Relaxed surfaces of ZnSiCu2S4 (I-42m)

Miller indices refer to the conventional cell with roughly a = 5.3 Å, c = 10.3 Å. A slab's termination, or an adsorbate's site, needn't be the most stable one. Unless it was free, the lattice is the bulk crystal's, which may come from another functional.

A (001) slab (6 Cu, 12 S, 3 Si and 3 Zn atoms), relaxed in r2SCAN:
24
Lattice="5.2251 0 0 0 5.2251 0 0 0 29.8642" pbc="T T F"
Cu 0 2.613 8.054
S 3.869 1.036 8.353
S 1.356 4.189 8.353
Zn 2.613 2.613 9.645
Si 0 0 9.682
S 1.208 1.234 10.979
S 4.017 3.991 10.979
Cu 2.613 0 12.292
Cu 0 2.613 12.325
S 3.828 1.39 13.645
S 1.397 3.836 13.645
Zn 0 0 14.932
Si 2.613 2.613 14.932
S 1.397 1.39 16.22
S 3.828 3.836 16.22
Cu 0 2.613 17.539
Cu 2.613 0 17.572
S 4.017 1.234 18.886
S 1.208 3.991 18.886
Si 0 0 20.182
Zn 2.613 2.613 20.22
S 1.356 1.036 21.511
S 3.869 4.189 21.511
Cu 0 2.613 21.811

A (001) slab (6 Cu, 12 S, 3 Si and 3 Zn atoms), relaxed in r2SCAN with the first 8 atoms held:
24
Lattice="5.2251 0 0 0 5.2251 0 0 0 28.5309" pbc="T T F"
S 4.006 1.219 12.311
S 1.219 4.006 12.311
Si 0 0 13.599
Zn 2.613 2.613 13.599
S 1.219 1.219 14.886
S 4.006 4.006 14.886
Cu 2.613 0 16.22
Cu 0 2.613 16.22
S 3.81 1.416 7.044
S 1.416 3.81 7.044
Zn 0 0 8.198
Si 2.613 2.613 8.269
S 1.386 1.386 9.636
S 3.839 3.839 9.636
Cu 2.613 0 10.895
Cu 0 2.613 10.895
S 3.853 1.372 17.578
S 1.372 3.853 17.578
Si 2.613 2.613 18.801
Zn 0 0 18.884
S 1.397 1.397 20.209
S 3.828 3.828 20.209
Cu 2.613 0 21.259
Cu 0 2.613 21.259

A (102) slab (12 Cu, 24 S, 6 Si and 6 Zn atoms), relaxed in r2SCAN:
48
Lattice="5.2251 0 0 0 14.8018 0 0 0 23.5465" pbc="T T F"
S 3.887 1.949 6.756
S 4.14 9.237 6.828
S 3.931 5.744 7.143
S 3.805 12.962 7.184
Zn 4.908 0.187 7.582
Cu 4.771 3.734 7.633
Cu 4.973 11.116 7.648
Si 4.767 7.538 7.829
Cu 2.883 1.863 8.765
Cu 2.961 9.213 8.778
S 1.349 7.497 8.915
Zn 2.604 5.416 9.042
S 1.526 11.124 8.959
Si 2.667 12.969 8.962
S 1.493 14.771 9.041
S 1.235 3.586 9.121
Cu 0.065 0.029 10.83
S 4.014 1.938 10.806
Cu 0.034 7.403 10.764
Zn 0.067 11.148 10.824
S 3.88 13.019 10.762
Si 0.026 3.683 10.89
S 4.039 5.476 10.933
S 3.889 9.239 10.894
S 1.427 7.505 12.613
Zn 2.679 1.832 12.722
S 1.277 3.742 12.653
Si 2.639 9.298 12.657
S 1.401 11.042 12.741
Cu 2.678 12.952 12.716
Cu 2.646 5.577 12.782
S 1.268 14.764 12.784
S 3.847 9.394 14.426
Zn 5.217 7.564 14.505
S 4.106 13.011 14.505
Si 0.054 0.011 14.585
S 4.138 1.856 14.587
S 3.962 5.484 14.632
Cu 0.348 3.767 14.769
Cu 0.27 11.118 14.781
Si 2.155 5.442 15.717
Cu 2.36 1.865 15.899
Cu 2.158 9.246 15.914
Zn 2.296 12.794 15.965
S 1.193 0.018 16.363
S 1.319 7.237 16.404
S 1.527 3.744 16.719
S 1.275 11.031 16.791

A (103) slab (8 Cu, 16 S, 4 Si and 4 Zn atoms), relaxed in r2SCAN with the first 12 atoms held:
32
Lattice="5.2251 0 0 -2.6125 9.4287 0 0 0 25.4246" pbc="T T F"
S 1.393 5.385 10.759
Cu 2.613 7.284 11.093
S 1.219 9.039 11.524
Zn 0 1.484 11.819
S 3.832 3.358 12.115
Cu 0 5.113 12.545
S -1.219 7.012 12.879
Si 0 8.741 13.272
S 1.393 1.042 13.664
Cu 2.613 2.941 13.998
S 1.219 4.696 14.428
Zn 2.613 6.569 14.724
S 1.32 6.384 7.153
S 4.072 0.449 7.549
Si 2.123 8.001 8.095
S 3.725 3.968 8.55
Cu -0.278 2.104 8.708
Zn -0.066 5.734 8.885
S -1.348 7.782 9.25
Cu 2.877 0.048 9.446
S 1.482 1.877 10.003
Si 2.634 3.68 10.345
S 1.297 8.497 14.977
Cu 0.269 0.735 15.667
S 4.031 2.628 15.769
Si -0.035 4.399 16.174
S -1.109 6.256 16.531
Cu -0.292 8.42 16.487
Zn 2.226 2.167 17.179
Cu 2.533 5.341 17.587
S 1.159 0.323 17.708
S 0.963 3.999 18.028

A (101) slab (12 Cu, 24 S, 6 Si and 6 Zn atoms), relaxed in r2SCAN with the first 18 atoms held:
48
Lattice="6.4127 0 0 -2.1553 9.5436 0 0 0 28.1691" pbc="T T F"
Zn 4.284 0.95 11.746
Zn 0 5.721 11.746
S 3.232 2.945 12.419
S -1.052 7.716 12.419
Cu 1.078 2.38 12.915
Cu 3.206 7.152 12.915
S -0.083 4.233 13.568
S 2.046 9.005 13.568
Si 4.284 3.81 14.085
Si 0 8.582 14.085
S 1.103 0.843 14.602
S 3.232 5.615 14.602
Cu 5.362 0.469 15.254
Cu 1.078 5.241 15.254
S 4.343 2.449 15.75
S 0.059 7.221 15.75
Zn 2.155 1.899 16.423
Zn 4.284 6.671 16.423
S 5.402 2.319 7.617
S 1.223 6.904 7.567
Zn 5.762 0.261 8.142
Cu -0.597 6.33 8.611
Cu 3.511 1.656 8.705
S 2.046 3.341 8.706
S 4.169 7.86 8.896
Si 2.046 7.483 9.349
Si 0.111 2.955 9.387
S 5.342 4.67 9.971
S 1.1 9.394 9.956
Cu 3.143 4.201 10.484
Cu -1.104 9.043 10.524
S 0.061 1.509 11.02
S 2.18 6.215 11.088
S 1.049 3.844 17.059
S 3.256 8.687 17.163
Cu 5.315 3.253 17.68
Cu 1.107 8.047 17.664
S 2.129 0.417 18.229
S 4.108 5.161 18.19
Si 0.059 0.185 18.788
Si 2.077 4.552 18.818
S 0.891 6.376 19.269
Cu 3.29 1.873 19.461
S 5.49 1.883 19.468
Cu -1.354 6.584 19.559
Zn 2.623 7.518 19.881
S 2.217 3.492 20.539
S 4.451 8.459 20.581
